Relaxed surfaces of Hg4CdSe5 (I-4m2)

Miller indices refer to the conventional cell with roughly a = 4.4 Å, c = 31.3 Å. A slab's termination, or an adsorbate's site, needn't be the most stable one. Unless it was free, the lattice is the bulk crystal's, which may come from another functional.

A (001) slab (1 Cd, 4 Hg and 5 Se atoms), relaxed in r2SCAN+rVV10 with the first 4 atoms held:
10
Lattice="4.3404 0 0 0 4.3404 0 0 0 28.1706" pbc="T T F"
Hg 0 0 11.805
Se 0 2.17 13.348
Cd 2.17 2.17 14.855
Se 2.17 0 16.361
Se 0 2.17 7.293
Hg 2.17 2.17 8.654
Se 2.17 0 10.325
Hg 0 0 17.881
Se 0 2.17 19.481
Hg 2.17 2.17 21.037

A (116) slab (4 Cd, 16 Hg and 20 Se atoms), relaxed in r2SCAN+rVV10 with the first 20 atoms held:
40
Lattice="6.1382 0 0 0 17.882 0 0 0 26.4887" pbc="T T F"
Se 4.604 8.418 10.882
Hg 3.069 17.336 10.868
Hg 0 6.31 11.406
Se 1.535 15.223 11.389
Se 4.604 4.2 11.929
Cd 3.069 13.141 11.929
Hg 0 2.091 12.452
Se 1.535 11.059 12.469
Hg 3.069 8.947 12.99
Se 4.604 17.864 12.976
Se 1.535 6.838 13.513
Hg 0 15.756 13.499
Hg 3.069 4.729 14.037
Se 4.604 13.643 14.02
Se 1.535 2.62 14.56
Cd 0 11.561 14.56
Hg 3.069 0.511 15.083
Se 4.604 9.479 15.1
Hg 0 7.366 15.621
Se 1.535 16.284 15.607
Se 4.48 2.993 7.62
Hg 0.036 4.615 8.329
Se 4.361 16.726 8.594
Hg 5.71 0.967 8.937
Se 1.718 6.116 9.295
Se 4.358 12.635 9.662
Hg 3.083 3.896 9.75
Cd 5.643 14.853 9.842
Se 1.602 1.659 10.362
Hg 5.621 10.763 10.852
Hg 2.552 13.939 15.636
Se 4.671 5.162 16.127
Cd 2.574 9.849 16.647
Hg 0.014 2.924 16.738
Se 1.289 12.067 16.827
Se 4.787 0.705 17.194
Hg 2.641 5.853 17.552
Se 1.292 7.976 17.894
Hg 3.105 2.205 18.159
Se 1.411 3.827 18.869
